Relaxed surfaces of Mn3Fe2Ge3 (P63/mcm)

Miller indices refer to the conventional cell with roughly a = 7.1 Å, c = 4.9 Å. A slab's termination, or an adsorbate's site, needn't be the most stable one. Unless it was free, the lattice is the bulk crystal's, which may come from another functional.

A (0001) slab with H added as an adsorbate (8 Fe, 12 Ge, 1 H and 12 Mn atoms, net moment 61.7 μB), relaxed in r2SCAN with the first 17 atoms held:
33
Lattice="7.1828 0 0 -3.5914 6.2205 0 0 0 24.0695" pbc="T T F"
Fe 0 4.147 6.091
Ge 2.811 0.062 6.844
Ge 5.723 2.404 6.844
Ge 2.24 3.755 6.844
Mn 0.887 1.623 7.21
Mn -2.629 4.64 7.21
Mn 1.742 6.178 7.21
Fe 3.591 2.074 8.2
Fe 0 4.147 8.417
Mn -0.874 1.531 9.526
Mn 2.703 4.698 9.526
Mn -1.828 6.212 9.526
Ge 4.336 0.004 9.566
Ge 1.427 2.463 9.566
Ge 5.011 3.753 9.566
Fe 3.591 2.074 10.69
Fe 0 4.147 10.879
Mn 5.409 0.013 12.022
Mn 0.898 1.529 12.022
Ge -1.411 2.461 12.036
Ge 2.165 3.768 12.036
Mn 4.467 4.678 12.022
Ge -0.755 6.211 12.036
Fe 3.591 2.074 13.133
Fe 0 4.147 13.35
Mn 1.695 0.038 14.389
Mn 6.302 1.449 14.389
Mn 2.776 4.733 14.389
Ge 1.405 2.545 14.657
Ge -2.09 3.731 14.656
Ge 0.684 6.164 14.656
H 0 0 15.095
Fe 3.592 2.073 15.459

A (0001) slab with H added as an adsorbate (8 Fe, 12 Ge, 1 H and 12 Mn atoms, net moment 62 μB), relaxed in r2SCAN with the first 17 atoms held:
33
Lattice="7.1828 0 0 -3.5914 6.2205 0 0 0 24.0695" pbc="T T F"
Fe 0 4.147 6.091
Ge 2.811 0.062 6.844
Ge 5.723 2.404 6.844
Ge 2.24 3.755 6.844
Mn 0.887 1.623 7.21
Mn -2.629 4.64 7.21
Mn 1.742 6.178 7.21
Fe 3.591 2.074 8.2
Fe 0 4.147 8.417
Mn -0.874 1.531 9.526
Mn 2.703 4.698 9.526
Mn -1.828 6.212 9.526
Ge 4.336 0.004 9.566
Ge 1.427 2.463 9.566
Ge 5.011 3.753 9.566
Fe 3.591 2.074 10.69
Fe 0 4.147 10.879
Mn 5.462 -0.001 11.986
Mn 0.896 1.5 12.026
Ge -1.413 2.461 11.987
Ge 2.17 3.752 11.995
Ge -0.732 6.215 12.047
Mn -2.701 4.682 12.072
Fe 3.609 2.076 13.165
Fe -0.032 4.14 13.365
Mn 6.252 1.574 14.32
Mn 2.751 4.56 14.357
Mn 1.908 0.027 14.515
Ge 1.356 2.483 14.594
Ge 0.868 6.14 14.565
Ge -2.139 3.752 14.787
Fe 3.506 1.909 15.486
H 2.552 0.672 16.108

A (0001) slab (8 Fe, 12 Ge and 12 Mn atoms, net moment 62.5 μB), relaxed in r2SCAN with the first 17 atoms held:
32
Lattice="7.1828 0 0 -3.5914 6.2205 0 0 0 24.0695" pbc="T T F"
Fe 0 4.147 6.091
Ge 2.811 0.062 6.844
Ge 5.723 2.404 6.844
Ge 2.24 3.755 6.844
Mn 0.887 1.623 7.21
Mn -2.629 4.64 7.21
Mn 1.742 6.178 7.21
Fe 3.591 2.074 8.2
Fe 0 4.147 8.417
Mn -0.874 1.531 9.526
Mn 2.703 4.698 9.526
Mn -1.828 6.212 9.526
Ge 4.336 0.004 9.566
Ge 1.427 2.463 9.566
Ge 5.011 3.753 9.566
Fe 3.591 2.074 10.69
Fe 0 4.147 10.879
Mn 5.414 0.008 12.049
Mn 0.891 1.527 12.049
Ge -1.419 2.466 12.007
Ge 2.165 3.759 12.007
Mn 4.468 4.685 12.049
Ge -0.747 6.216 12.007
Fe 3.591 2.074 13.154
Fe 0 4.147 13.369
Mn 1.853 0.043 14.362
Mn 6.219 1.583 14.362
Mn 2.702 4.594 14.362
Ge 1.35 2.464 14.732
Ge -2.133 3.819 14.731
Ge 0.782 6.157 14.731
Fe 3.592 2.073 15.481

A (0001) slab with N added as an adsorbate (8 Fe, 12 Ge, 12 Mn and 1 N atoms, net moment 60.9 μB), relaxed in r2SCAN with the first 17 atoms held:
33
Lattice="7.1828 0 0 -3.5914 6.2205 0 0 0 24.0695" pbc="T T F"
Fe 0 4.147 6.091
Ge 2.811 0.062 6.844
Ge 5.723 2.404 6.844
Ge 2.24 3.755 6.844
Mn 0.887 1.623 7.21
Mn -2.629 4.64 7.21
Mn 1.742 6.178 7.21
Fe 3.591 2.074 8.2
Fe 0 4.147 8.417
Mn -0.874 1.531 9.526
Mn 2.703 4.698 9.526
Mn -1.828 6.212 9.526
Ge 4.336 0.004 9.566
Ge 1.427 2.463 9.566
Ge 5.011 3.753 9.566
Fe 3.591 2.074 10.69
Fe 0 4.147 10.879
Ge 2.912 0.002 11.984
Ge 5.724 2.519 11.984
Ge 2.138 3.696 11.985
Mn 0.849 1.478 12.056
Mn -2.736 4.745 12.053
Mn 1.887 6.216 12.052
Fe 3.592 2.072 13.173
N 3.589 6.219 13.276
Fe -0.002 4.145 13.369
Mn 1.778 0.045 14.289
Mn 6.246 1.515 14.291
Mn 2.741 4.651 14.29
Ge 1.365 2.543 14.8
Ge -2.072 3.761 14.803
Ge 0.699 6.129 14.804
Fe 3.587 2.072 15.493
